Relaxed surfaces of AgAu5 (C2/m)

Miller indices refer to the conventional cell with roughly a = 5.1 Å, b = 8.7 Å, c = 5.1 Å, beta = 109.5°. A slab's termination, or an adsorbate's site, needn't be the most stable one. Unless it was free, the lattice is the bulk crystal's, which may come from another functional.

A (001) slab with OH added as an adsorbate (Ag6Au30HO), relaxed in r2SCAN with the first 18 atoms held:
38
Lattice="-7.5831 4.3848 0 -0.0115 -8.7695 0 0 0 21.494" pbc="T T F"
Au -6.353 -2.238 5.949
Au -1.294 -2.238 5.949
Au -3.818 2.147 5.949
Au -1.297 -5.144 5.952
Au -3.811 -3.69 5.952
Au -3.821 -0.759 5.952
Au -6.335 0.695 5.952
Au -1.276 0.695 5.952
Au -6.344 3.625 5.952
Au -2.138 -6.606 8.315
Au -4.659 -5.149 8.315
Ag -7.19 -3.685 8.315
Ag -2.131 -3.685 8.315
Au -4.662 -2.221 8.315
Au -7.183 -0.764 8.315
Au -2.123 -0.764 8.315
Ag -4.655 0.7 8.315
Au -7.186 2.163 8.315
Au -5.535 -3.659 10.628
Au -2.99 0.707 10.626
Au -0.458 -6.578 10.669
Au -2.986 -5.15 10.669
Au -0.472 -3.665 10.744
Au -2.963 -2.229 10.668
Au -0.461 -0.783 10.67
Au -5.54 -0.746 10.672
Au -5.506 2.152 10.664
Au -6.364 -5.088 12.996
Au -3.883 -3.65 12.999
Au -3.837 -0.745 13.003
Au -1.307 0.716 12.996
Au -1.42 -5.251 13.056
Ag -6.369 -2.202 13.058
Ag -1.377 -2.081 13.147
Au -6.211 0.757 13.059
Ag -3.838 2.186 13.077
O -0.451 -3.733 14.466
H -0.359 -3.925 15.405

A (001) slab with OH added as an adsorbate (Ag6Au30HO), relaxed in r2SCAN with the first 18 atoms held:
38
Lattice="-7.5831 4.3848 0 -0.0115 -8.7695 0 0 0 21.494" pbc="T T F"
Au -6.353 -2.238 5.949
Au -1.294 -2.238 5.949
Au -3.818 2.147 5.949
Au -1.297 -5.144 5.952
Au -3.811 -3.69 5.952
Au -3.821 -0.759 5.952
Au -6.335 0.695 5.952
Au -1.276 0.695 5.952
Au -6.344 3.625 5.952
Au -2.138 -6.606 8.315
Au -4.659 -5.149 8.315
Ag -7.19 -3.685 8.315
Ag -2.131 -3.685 8.315
Au -4.662 -2.221 8.315
Au -7.183 -0.764 8.315
Au -2.123 -0.764 8.315
Ag -4.655 0.7 8.315
Au -7.186 2.163 8.315
Au -0.442 -6.599 10.64
Au -0.462 -3.66 10.64
Au -5.508 -0.755 10.644
Au -2.992 0.746 10.65
Au -3.006 -5.14 10.703
Au -5.511 -3.67 10.7
Au -2.973 -2.224 10.657
Au -0.435 -0.759 10.662
Au -5.48 2.188 10.7
Au -1.323 -8.009 13.018
Au -1.268 -5.118 12.989
Au -3.719 -3.475 13.029
Ag -6.365 -2.179 13.047
Au -3.838 -0.704 13.015
Au -6.369 0.7 12.989
Au -6.556 3.65 13.029
Ag -1.294 -2.196 13.094
Ag -3.757 2.069 13.123
O -4.727 -5.024 14.353
H -4.821 -4.864 15.298
